Relaxed structures: Li5CuO4

In Li5CuO4, one Cu atom in 7 was replaced by Ag or Cd. All runs used one cell of 70 atoms, in which the atoms and the lattice relaxed.

Li5CuO4 (C2/m), relaxed in r2SCAN+D4:
{"group": "C2/m", "cell": {"a": 4.595, "b": 9.105, "c": 4.586, "beta": 105.0}, "sites": [["Cu", "2d", 0, 0.5, 0.5], ["Li", "2a", 0, 0, 0], ["Li", "4g", 0, 0.2841, 0], ["Li", "4h", 0, 0.2066, 0.5], ["O", "8j", 0.2323, 0.3584, 0.7408]]}

Li5CuO4 (C2/m), relaxed in PBE0:
{"group": "C2/m", "cell": {"a": 4.604, "b": 9.145, "c": 4.589, "beta": 105.01}, "sites": [["Cu", "2d", 0, 0.5, 0.5], ["Li", "2a", 0, 0, 0], ["Li", "4g", 0, 0.2826, 0], ["Li", "4h", 0, 0.2085, 0.5], ["O", "8j", 0.2307, 0.3595, 0.7395]]}

Ag substituting for Cu in Li5CuO4 (C2/m), 1 in 7, relaxed in HSE06:
{"group": "C2/m", "cell": {"a": 17.798, "b": 9.197, "c": 9.208, "beta": 118.77}, "sites": [["Ag", "2c", 0, 0, 0.5], ["Cu", "4i", 0.072, 0.5, 0.7872], ["Cu", "4i", 0.1433, 0, 0.0699], ["Cu", "4i", 0.2154, 0.5, 0.3579], ["Li", "2b", 0, 0.5, 0], ["Li", "4g", 0, 0.2171, 0], ["Li", "4h", 0, 0.2955, 0.5], ["Li", "4i", 0.0729, 0, 0.2815], ["Li", "4i", 0.1438, 0.5, 0.5726], ["Li", "4i", 0.2137, 0, 0.8556], ["Li", "8j", 0.0711, 0.2119, 0.7874], ["Li", "8j", 0.0722, 0.2865, 0.2828], ["Li", "8j", 0.1436, 0.2214, 0.57], ["Li", "8j", 0.1436, 0.2909, 0.0716], ["Li", "8j", 0.214, 0.2091, 0.3568], ["Li", "8j", 0.2141, 0.2817, 0.8571], ["O", "8j", 0.0369, 0.3608, 0.8856], ["O", "8j", 0.0379, 0.1496, 0.3958], ["O", "8j", 0.107, 0.3602, 0.6888], ["O", "8j", 0.1081, 0.1403, 0.1669], ["O", "8j", 0.1785, 0.1405, 0.9731], ["O", "8j", 0.1798, 0.3606, 0.4547], ["O", "8j", 0.2497, 0.1405, 0.7395]]}

Ag substituting for Cu in Li5CuO4 (C2/m), 1 in 7, relaxed in PBEsol:
{"group": "C2/m", "cell": {"a": 17.874, "b": 9.145, "c": 9.219, "beta": 118.44}, "sites": [["Ag", "2b", 0, 0.5, 0], ["Cu", "4i", 0.072, 0, 0.2872], ["Cu", "4i", 0.1433, 0.5, 0.5698], ["Cu", "4i", 0.2154, 0, 0.8579], ["Li", "2c", 0, 0, 0.5], ["Li", "4g", 0, 0.2013, 0], ["Li", "4h", 0, 0.2865, 0.5], ["Li", "4i", 0.0728, 0.5, 0.7817], ["Li", "4i", 0.1438, 0, 0.0725], ["Li", "4i", 0.2136, 0.5, 0.3555], ["Li", "8j", 0.0711, 0.2912, 0.2875], ["Li", "8j", 0.0722, 0.2096, 0.7826], ["Li", "8j", 0.1436, 0.282, 0.0699], ["Li", "8j", 0.1437, 0.2056, 0.5716], ["Li", "8j", 0.214, 0.2943, 0.8568], ["Li", "8j", 0.2142, 0.2144, 0.3571], ["O", "8j", 0.0368, 0.1403, 0.3864], ["O", "8j", 0.038, 0.3492, 0.8948], ["O", "8j", 0.1071, 0.1411, 0.188], ["O", "8j", 0.1079, 0.3584, 0.6675], ["O", "8j", 0.1786, 0.3583, 0.4723], ["O", "8j", 0.1797, 0.1406, 0.9554], ["O", "8j", 0.2495, 0.3582, 0.2402]]}

Ag substituting for Cu in Li5CuO4 (C2/m), 1 in 7, relaxed in r2SCAN:
{"group": "C2/m", "cell": {"a": 17.843, "b": 9.177, "c": 9.219, "beta": 118.71}, "sites": [["Ag", "2c", 0, 0, 0.5], ["Cu", "4i", 0.072, 0.5, 0.7873], ["Cu", "4i", 0.1434, 0, 0.0699], ["Cu", "4i", 0.2155, 0.5, 0.3579], ["Li", "2b", 0, 0.5, 0], ["Li", "4g", 0, 0.2156, 0], ["Li", "4h", 0, 0.2972, 0.5], ["Li", "4i", 0.0729, 0, 0.2817], ["Li", "4i", 0.1438, 0.5, 0.5726], ["Li", "4i", 0.2137, 0, 0.8556], ["Li", "8j", 0.0711, 0.2104, 0.7875], ["Li", "8j", 0.0723, 0.2883, 0.2824], ["Li", "8j", 0.1436, 0.2203, 0.5698], ["Li", "8j", 0.1437, 0.2927, 0.0716], ["Li", "8j", 0.214, 0.2073, 0.3569], ["Li", "8j", 0.2141, 0.2831, 0.8571], ["O", "8j", 0.0368, 0.36, 0.8863], ["O", "8j", 0.0381, 0.1509, 0.3947], ["O", "8j", 0.1071, 0.3593, 0.6883], ["O", "8j", 0.1081, 0.1413, 0.1675], ["O", "8j", 0.1786, 0.1414, 0.9725], ["O", "8j", 0.1798, 0.3598, 0.4552], ["O", "8j", 0.2495, 0.1414, 0.74]]}

Ag substituting for Cu in Li5CuO4 (C2/m), 1 in 7, relaxed in r2SCAN+D4:
{"group": "C2/m", "cell": {"a": 17.785, "b": 9.157, "c": 9.193, "beta": 118.8}, "sites": [["Ag", "2c", 0, 0, 0.5], ["Cu", "4i", 0.072, 0.5, 0.7873], ["Cu", "4i", 0.1433, 0, 0.0698], ["Cu", "4i", 0.2155, 0.5, 0.358], ["Li", "2b", 0, 0.5, 0], ["Li", "4g", 0, 0.2157, 0], ["Li", "4h", 0, 0.2973, 0.5], ["Li", "4i", 0.0729, 0, 0.2817], ["Li", "4i", 0.1438, 0.5, 0.5726], ["Li", "4i", 0.2136, 0, 0.8556], ["Li", "8j", 0.0711, 0.2102, 0.7875], ["Li", "8j", 0.0723, 0.2884, 0.2823], ["Li", "8j", 0.1436, 0.2203, 0.5699], ["Li", "8j", 0.1437, 0.2929, 0.0716], ["Li", "8j", 0.214, 0.2071, 0.3568], ["Li", "8j", 0.2141, 0.2831, 0.8571], ["O", "8j", 0.0368, 0.3599, 0.8865], ["O", "8j", 0.0381, 0.1509, 0.3946], ["O", "8j", 0.1072, 0.3592, 0.6881], ["O", "8j", 0.108, 0.1414, 0.1675], ["O", "8j", 0.1786, 0.1414, 0.9723], ["O", "8j", 0.1798, 0.3598, 0.4554], ["O", "8j", 0.2495, 0.1415, 0.7401]]}

Ag substituting for Cu in Li5CuO4 (C2/m), 1 in 7, relaxed in PBE0:
{"group": "C2/m", "cell": {"a": 17.795, "b": 9.196, "c": 9.207, "beta": 118.75}, "sites": [["Ag", "2b", 0, 0.5, 0], ["Cu", "4i", 0.072, 0, 0.2872], ["Cu", "4i", 0.1433, 0.5, 0.5699], ["Cu", "4i", 0.2154, 0, 0.8579], ["Li", "2c", 0, 0, 0.5], ["Li", "4g", 0, 0.2043, 0], ["Li", "4h", 0, 0.2829, 0.5], ["Li", "4i", 0.0729, 0.5, 0.7815], ["Li", "4i", 0.1438, 0, 0.0726], ["Li", "4i", 0.2137, 0.5, 0.3556], ["Li", "8j", 0.0711, 0.2883, 0.2873], ["Li", "8j", 0.0721, 0.2135, 0.7828], ["Li", "8j", 0.1436, 0.2089, 0.5716], ["Li", "8j", 0.1436, 0.2786, 0.07], ["Li", "8j", 0.214, 0.2911, 0.8568], ["Li", "8j", 0.2141, 0.2183, 0.3571], ["O", "8j", 0.0369, 0.1392, 0.3855], ["O", "8j", 0.0379, 0.3505, 0.8958], ["O", "8j", 0.107, 0.1398, 0.1888], ["O", "8j", 0.108, 0.3597, 0.6668], ["O", "8j", 0.1785, 0.3596, 0.4731], ["O", "8j", 0.1798, 0.1393, 0.9547], ["O", "8j", 0.2497, 0.3595, 0.2395]]}

Cd substituting for Cu in Li5CuO4 (C2/m), 1 in 7, spin-polarized, relaxed in HSE06:
{"group": "C2/m", "cell": {"a": 17.831, "b": 9.249, "c": 9.235, "beta": 119.04}, "sites": [["Cd", "2b", 0, 0.5, 0], ["Cu", "4i", 0.0726, 0, 0.2886], ["Cu", "4i", 0.1436, 0.5, 0.5687], ["Cu", "4i", 0.2164, 0, 0.8585], ["Li", "2c", 0, 0, 0.5], ["Li", "4g", 0, 0.2029, 0], ["Li", "4h", 0, 0.2838, 0.5], ["Li", "4i", 0.0736, 0.5, 0.7802], ["Li", "4i", 0.1444, 0, 0.0734], ["Li", "4i", 0.2147, 0.5, 0.3571], ["Li", "8j", 0.0706, 0.2847, 0.2885], ["Li", "8j", 0.0726, 0.2099, 0.7805], ["Li", "8j", 0.144, 0.2748, 0.0682], ["Li", "8j", 0.1442, 0.2097, 0.5719], ["Li", "8j", 0.2137, 0.2906, 0.8566], ["Li", "8j", 0.2139, 0.2192, 0.3569], ["O", "8j", 0.0377, 0.1379, 0.3877], ["O", "8j", 0.0393, 0.3442, 0.8916], ["O", "8j", 0.1072, 0.1391, 0.1896], ["O", "8j", 0.1085, 0.3601, 0.6656], ["O", "8j", 0.1784, 0.3597, 0.4722], ["O", "8j", 0.1807, 0.1382, 0.9546], ["O", "8j", 0.249, 0.3596, 0.2386]]}

Cd substituting for Cu in Li5CuO4 (C2/m), 1 in 7, spin-polarized, relaxed in PBEsol:
{"group": "C2/m", "cell": {"a": 17.901, "b": 9.198, "c": 9.242, "beta": 118.71}, "sites": [["Cd", "2c", 0, 0, 0.5], ["Cu", "4i", 0.0726, 0.5, 0.7885], ["Cu", "4i", 0.1435, 0, 0.0688], ["Cu", "4i", 0.2165, 0.5, 0.3585], ["Li", "2b", 0, 0.5, 0], ["Li", "4g", 0, 0.2125, 0], ["Li", "4h", 0, 0.3001, 0.5], ["Li", "4i", 0.0733, 0, 0.2811], ["Li", "4i", 0.1444, 0.5, 0.5734], ["Li", "4i", 0.2144, 0, 0.8568], ["Li", "8j", 0.0706, 0.2124, 0.7886], ["Li", "8j", 0.0726, 0.2941, 0.2804], ["Li", "8j", 0.1439, 0.2219, 0.5678], ["Li", "8j", 0.1442, 0.2938, 0.0721], ["Li", "8j", 0.2136, 0.206, 0.3566], ["Li", "8j", 0.214, 0.2846, 0.8569], ["O", "8j", 0.0376, 0.361, 0.8887], ["O", "8j", 0.0393, 0.1568, 0.3906], ["O", "8j", 0.1074, 0.3598, 0.6887], ["O", "8j", 0.1083, 0.1411, 0.1664], ["O", "8j", 0.1785, 0.1416, 0.9715], ["O", "8j", 0.1806, 0.3607, 0.4552], ["O", "8j", 0.2487, 0.1417, 0.7393]]}

Cd substituting for Cu in Li5CuO4 (C2/m), 1 in 7, spin-polarized, relaxed in r2SCAN:
{"group": "C2/m", "cell": {"a": 17.87, "b": 9.229, "c": 9.244, "beta": 118.97}, "sites": [["Cd", "2c", 0, 0, 0.5], ["Cu", "4i", 0.0726, 0.5, 0.7886], ["Cu", "4i", 0.1435, 0, 0.0687], ["Cu", "4i", 0.2166, 0.5, 0.3586], ["Li", "2b", 0, 0.5, 0], ["Li", "4g", 0, 0.2149, 0], ["Li", "4h", 0, 0.2987, 0.5], ["Li", "4i", 0.0735, 0, 0.2807], ["Li", "4i", 0.1444, 0.5, 0.5734], ["Li", "4i", 0.2146, 0, 0.8571], ["Li", "8j", 0.0705, 0.2138, 0.7886], ["Li", "8j", 0.0727, 0.2917, 0.2803], ["Li", "8j", 0.1439, 0.2241, 0.5679], ["Li", "8j", 0.1443, 0.2921, 0.072], ["Li", "8j", 0.2137, 0.2076, 0.3566], ["Li", "8j", 0.214, 0.2823, 0.8569], ["O", "8j", 0.0377, 0.3613, 0.8885], ["O", "8j", 0.0394, 0.1567, 0.3909], ["O", "8j", 0.1073, 0.3601, 0.689], ["O", "8j", 0.1084, 0.1408, 0.1662], ["O", "8j", 0.1784, 0.1412, 0.9716], ["O", "8j", 0.1807, 0.361, 0.455], ["O", "8j", 0.2487, 0.1413, 0.739]]}

Cd substituting for Cu in Li5CuO4 (C2/m), 1 in 7, spin-polarized, relaxed in r2SCAN+D4:
{"group": "C2/m", "cell": {"a": 17.813, "b": 9.209, "c": 9.217, "beta": 119.06}, "sites": [["Cd", "2c", 0, 0, 0.5], ["Cu", "4i", 0.0726, 0.5, 0.7886], ["Cu", "4i", 0.1435, 0, 0.0688], ["Cu", "4i", 0.2166, 0.5, 0.3586], ["Li", "2b", 0, 0.5, 0], ["Li", "4g", 0, 0.215, 0], ["Li", "4h", 0, 0.2988, 0.5], ["Li", "4i", 0.0734, 0, 0.2808], ["Li", "4i", 0.1445, 0.5, 0.5734], ["Li", "4i", 0.2146, 0, 0.8571], ["Li", "8j", 0.0705, 0.2137, 0.7887], ["Li", "8j", 0.0727, 0.2918, 0.2802], ["Li", "8j", 0.1438, 0.2241, 0.568], ["Li", "8j", 0.1443, 0.2923, 0.0721], ["Li", "8j", 0.2137, 0.2074, 0.3567], ["Li", "8j", 0.214, 0.2823, 0.8569], ["O", "8j", 0.0377, 0.3612, 0.8887], ["O", "8j", 0.0393, 0.1567, 0.3907], ["O", "8j", 0.1074, 0.36, 0.6889], ["O", "8j", 0.1084, 0.1409, 0.1664], ["O", "8j", 0.1785, 0.1413, 0.9715], ["O", "8j", 0.1806, 0.3609, 0.4552], ["O", "8j", 0.2487, 0.1414, 0.7392]]}

Cd substituting for Cu in Li5CuO4 (C2/m), 1 in 7, spin-polarized, relaxed in PBE0:
{"group": "C2/m", "cell": {"a": 17.826, "b": 9.246, "c": 9.234, "beta": 119.02}, "sites": [["Cd", "2b", 0, 0.5, 0], ["Cu", "4i", 0.0726, 0, 0.2886], ["Cu", "4i", 0.1436, 0.5, 0.5688], ["Cu", "4i", 0.2165, 0, 0.8586], ["Li", "2c", 0, 0, 0.5], ["Li", "4g", 0, 0.2028, 0], ["Li", "4h", 0, 0.2838, 0.5], ["Li", "4i", 0.0736, 0.5, 0.7802], ["Li", "4i", 0.1444, 0, 0.0734], ["Li", "4i", 0.2147, 0.5, 0.3571], ["Li", "8j", 0.0706, 0.2849, 0.2886], ["Li", "8j", 0.0726, 0.2099, 0.7805], ["Li", "8j", 0.144, 0.2748, 0.0681], ["Li", "8j", 0.1442, 0.2095, 0.5719], ["Li", "8j", 0.2137, 0.2908, 0.8566], ["Li", "8j", 0.2139, 0.2192, 0.3568], ["O", "8j", 0.0378, 0.1379, 0.3877], ["O", "8j", 0.0392, 0.3443, 0.8916], ["O", "8j", 0.1072, 0.139, 0.1896], ["O", "8j", 0.1085, 0.3601, 0.6655], ["O", "8j", 0.1784, 0.3598, 0.4723], ["O", "8j", 0.1807, 0.1382, 0.9546], ["O", "8j", 0.249, 0.3596, 0.2385]]}
